Relaxed crystal structures

Mg2Sc2Se5 (P-3m1), relaxed in r2SCAN+rVV10:
{"group": "P-3m1", "cell": {"a": 3.819, "c": 16.439}, "sites": [["Mg", "2d", "1/3", "2/3", 0.1041], ["Sc", "2d", "1/3", "2/3", 0.3183], ["Se", "1a", 0, 0, 0], ["Se", "2c", 0, 0, 0.2081], ["Se", "2d", "1/3", "2/3", 0.5998]]}

Mg2Sc2Se5 (C2/m), relaxed in r2SCAN+rVV10:
{"group": "C2/m", "cell": {"a": 6.672, "b": 11.635, "c": 15.757, "beta": 98.2}, "sites": [["Sc", "4g", 0, 0.3326, 0], ["Sc", "8j", 0.8002, 0.3354, 0.4008], ["Mg", "4i", 0.4004, 0, 0.201], ["Mg", "8j", 0.3987, 0.3327, 0.2], ["Se", "4i", 0.6894, 0, 0.1026], ["Se", "8j", 0.7039, 0.3287, 0.0992], ["Se", "4i", 0.1072, 0, 0.2986], ["Se", "8j", 0.0949, 0.3269, 0.301], ["Se", "2d", 0.5, 0, 0.5], ["Se", "4h", 0.5, 0.3255, 0.5]]}

Mg2Sc2Se5 (C2/m), relaxed in r2SCAN+rVV10:
{"group": "C2/m", "cell": {"a": 12.924, "b": 3.846, "c": 9.502, "beta": 120.62}, "sites": [["Sc", "4i", 0.2095, 0, 0.8079], ["Mg", "4i", 0.3998, 0, 0.6024], ["Se", "4i", 0.2015, 0, 0.3038], ["Se", "4i", 0.3941, 0, 0.1093], ["Se", "2c", 0, 0, 0.5]]}

Mg2Sc2Se5 (C2/m), relaxed in r2SCAN+rVV10:
{"group": "C2/m", "cell": {"a": 12.874, "b": 3.847, "c": 16.715, "beta": 101.5}, "sites": [["Mg", "2a", 0, 0, 0], ["Sc", "4i", 0.2983, 0, 0.1031], ["Sc", "4i", 0.9045, 0, 0.2963], ["Mg", "4i", 0.2003, 0, 0.3969], ["Mg", "2d", 0.5, 0, 0.5], ["Se", "4i", 0.6495, 0, 0.0478], ["Se", "4i", 0.9428, 0, 0.1464], ["Se", "4i", 0.2598, 0, 0.2528], ["Se", "4i", 0.5512, 0, 0.353], ["Se", "4i", 0.8483, 0, 0.4489]]}

Mg2Sc2Se5 (C2/m), relaxed in r2SCAN+rVV10:
{"group": "I2/m", "cell": {"a": 8.745, "b": 5.427, "c": 8.511, "beta": 90.08}, "sites": [["Sc", "4i", 0.4021, 0, 0.2091], ["Mg", "4i", 0.7901, 0, 0.3998], ["Se", "4i", 0.3112, 0, 0.898], ["Se", "4i", 0.1062, 0, 0.305], ["Se", "2b", 0, 0.5, 0]]}

Mg2Sc2Se5 (P-3m1), relaxed in r2SCAN+rVV10:
{"group": "P-3m1", "cell": {"a": 4.098, "c": 15.646}, "sites": [["Se", "1a", 0, 0, 0], ["Sc", "2d", "1/3", "2/3", 0.1105], ["Se", "2d", "1/3", "2/3", 0.8136], ["Mg", "2d", "1/3", "2/3", 0.5663], ["Se", "2d", "1/3", "2/3", 0.3918]]}

Mg2Sc2Se5 (P-3m1), relaxed in r2SCAN+rVV10:
{"group": "P-3m1", "cell": {"a": 4.049, "c": 16.293}, "sites": [["Se", "1a", 0, 0, 0], ["Mg", "2d", "1/3", "2/3", 0.0952], ["Se", "2d", "1/3", "2/3", 0.8192], ["Sc", "2d", "1/3", "2/3", 0.6679], ["Se", "2d", "1/3", "2/3", 0.3996]]}

Mg2Sc2Se5 (C2/m), relaxed in r2SCAN+rVV10:
{"group": "C2/m", "cell": {"a": 12.862, "b": 3.846, "c": 65.515, "beta": 90.23}, "sites": [["Mg", "2a", 0, 0, 0], ["Mg", "4i", 0.1019, 0, 0.0999], ["Mg", "4i", 0.2038, 0, 0.1998], ["Mg", "4i", 0.3056, 0, 0.2997], ["Mg", "4i", 0.4057, 0, 0.3992], ["Mg", "4i", 0.6808, 0, 0.4246], ["Mg", "4i", 0.9526, 0, 0.45], ["Mg", "4i", 0.2268, 0, 0.4748], ["Mg", "2d", 0.5, 0, 0.5], ["Sc", "4i", 0.2723, 0, 0.0258], ["Sc", "4i", 0.8296, 0, 0.0741], ["Sc", "4i", 0.3742, 0, 0.1257], ["Sc", "4i", 0.9315, 0, 0.174], ["Sc", "4i", 0.4761, 0, 0.2256], ["Sc", "4i", 0.0333, 0, 0.2739], ["Sc", "4i", 0.5777, 0, 0.3255], ["Sc", "4i", 0.1362, 0, 0.3738], ["Se", "4i", 0.6375, 0, 0.012], ["Se", "4i", 0.9062, 0, 0.0365], ["Se", "4i", 0.1957, 0, 0.0634], ["Se", "4i", 0.4644, 0, 0.0879], ["Se", "4i", 0.7395, 0, 0.1119], ["Se", "4i", 0.0081, 0, 0.1364], ["Se", "4i", 0.2976, 0, 0.1633], ["Se", "4i", 0.5663, 0, 0.1878], ["Se", "4i", 0.8413, 0, 0.2118], ["Se", "4i", 0.11, 0, 0.2364], ["Se", "4i", 0.3994, 0, 0.2632], ["Se", "4i", 0.6681, 0, 0.2877], ["Se", "4i", 0.943, 0, 0.3117], ["Se", "4i", 0.2116, 0, 0.3363], ["Se", "4i", 0.5021, 0, 0.3631], ["Se", "4i", 0.7686, 0, 0.3878], ["Se", "4i", 0.0421, 0, 0.4121], ["Se", "4i", 0.3175, 0, 0.4374], ["Se", "4i", 0.59, 0, 0.4622], ["Se", "4i", 0.8633, 0, 0.4876]]}

Mg2Sc2Se5 (P-1), relaxed in r2SCAN+rVV10:
{"group": "P-1", "cell": {"a": 6.687, "b": 6.679, "c": 10.927, "alpha": 65.48, "beta": 65.65, "gamma": 80.29}, "sites": [["Mg", "1a", 0, 0, 0], ["Mg", "1b", 0, 0, 0.5], ["Mg", "2i", 0.4, 0.2001, 0.5981], ["Sc", "2i", 0.1983, 0.5973, 0.2985], ["Sc", "2i", 0.3938, 0.2093, 0.0979], ["Se", "2i", 0.0018, -0.0061, 0.2472], ["Se", "2i", 0.209, 0.603, 0.0502], ["Se", "2i", 0.2032, 0.5951, 0.5452], ["Se", "2i", 0.4056, 0.1923, 0.8501], ["Se", "2i", 0.3904, 0.1929, 0.352]]}

Mg2Sc2Se5 (C222), relaxed in r2SCAN+rVV10:
{"group": "C222", "cell": {"a": 7.699, "b": 10.869, "c": 38.385}, "sites": [["Sc", "4k", 0.25, 0.25, 0.0006], ["Sc", "4j", 0, 0.5, 0.0495], ["Sc", "4k", 0.25, 0.25, 0.9002], ["Sc", "4i", 0, 0, 0.1486], ["Sc", "4j", 0, 0.5, 0.1499], ["Sc", "4k", 0.25, 0.25, 0.801], ["Sc", "4i", 0, 0, 0.2485], ["Sc", "4k", 0.25, 0.25, 0.7031], ["Mg", "4k", 0.25, 0.25, 0.2964], ["Mg", "4i", 0, 0, 0.3482], ["Mg", "4j", 0, 0.5, 0.3485], ["Mg", "4k", 0.25, 0.25, 0.3998], ["Mg", "4k", 0.25, 0.25, 0.6005], ["Mg", "4i", 0, 0, 0.4496], ["Mg", "4j", 0, 0.5, 0.4495], ["Mg", "4k", 0.25, 0.25, 0.5], ["Se", "4e", 0.2527, 0, 0], ["Se", "8l", -0.004, 0.2525, 0.049], ["Se", "8l", 0.2541, -0.0024, 0.1004], ["Se", "8l", -0.0029, 0.2501, 0.1492], ["Se", "8l", 0.2457, -0.0017, 0.1983], ["Se", "8l", -0.0041, 0.2455, 0.2493], ["Se", "8l", 0.2471, -0.0005, 0.2995], ["Se", "8l", 0.0008, 0.2525, 0.349], ["Se", "8l", 0.2494, 0.0002, 0.3994], ["Se", "8l", -0.0003, 0.2501, 0.4497], ["Se", "4f", 0.25, 0, 0.5]]}

Mg2Sc2Se5 (P2/m), relaxed in r2SCAN+rVV10:
{"group": "P2/m", "cell": {"a": 6.654, "b": 38.377, "c": 6.664, "beta": 109.45}, "sites": [["Sc", "1c", 0, 0, 0.5], ["Sc", "1d", 0.5, 0, 0], ["Sc", "2l", 0.5, 0.0496, 0.5], ["Sc", "2k", 0, 0.0997, 0.5], ["Sc", "2i", 0, 0.1492, 0], ["Sc", "2l", 0.5, 0.1491, 0.5], ["Sc", "2k", 0, 0.1989, 0.5], ["Sc", "2l", 0.5, 0.2483, 0.5], ["Sc", "2k", 0, 0.2969, 0.5], ["Mg", "2j", 0.5, 0.2964, 0], ["Mg", "2i", 0, 0.3485, 0], ["Mg", "2l", 0.5, 0.3481, 0.5], ["Mg", "2j", 0.5, 0.3998, 0], ["Mg", "2k", 0, 0.3995, 0.5], ["Mg", "2i", 0, 0.4495, 0], ["Mg", "2l", 0.5, 0.4496, 0.5], ["Mg", "1e", 0.5, 0.5, 0], ["Mg", "1f", 0, 0.5, 0.5], ["Se", "2m", 0.255, 0, 0.2504], ["Se", "4o", 0.2513, 0.0491, 0.7458], ["Se", "4o", 0.2487, 0.1002, 0.2541], ["Se", "4o", 0.2449, 0.1492, 0.7497], ["Se", "4o", 0.2499, 0.1984, 0.2535], ["Se", "4o", 0.2508, 0.2492, 0.7412], ["Se", "4o", 0.2523, 0.2995, 0.2535], ["Se", "4o", 0.2483, 0.3489, 0.7532], ["Se", "4o", 0.2508, 0.3994, 0.2504], ["Se", "4o", 0.2497, 0.4497, 0.7499], ["Se", "2n", 0.2501, 0.5, 0.2499]]}

Mg2Sc2Se5 (C2/m), relaxed in r2SCAN+rVV10:
{"group": "C2/m", "cell": {"a": 6.647, "b": 57.625, "c": 6.644, "beta": 109.12}, "sites": [["Mg", "4g", 0, 0.1988, 0], ["Mg", "4g", 0, 0.2663, 0], ["Mg", "4g", 0, 0.3328, 0], ["Mg", "4h", 0, 0.1672, 0.5], ["Mg", "4h", 0, 0.2338, 0.5], ["Mg", "4h", 0, 0.3009, 0.5], ["Sc", "2a", 0, 0, 0], ["Sc", "2d", 0, 0.5, 0.5], ["Sc", "4g", 0, 0.0666, 0], ["Sc", "4g", 0, 0.1336, 0], ["Sc", "4g", 0, 0.4005, 0], ["Sc", "4g", 0, 0.467, 0], ["Sc", "4h", 0, 0.0989, 0.5], ["Se", "4i", 0.2553, 0, 0.7506], ["Se", "8j", 0.2444, 0.0994, 0.2469], ["Se", "8j", 0.2472, 0.1663, 0.2466], ["Se", "8j", 0.2477, 0.3002, 0.2525], ["Se", "8j", 0.2484, 0.1323, 0.7489], ["Se", "8j", 0.2493, 0.2331, 0.2495], ["Se", "8j", 0.2486, 0.4332, 0.2452], ["Se", "8j", 0.2496, 0.4673, 0.7539]]}
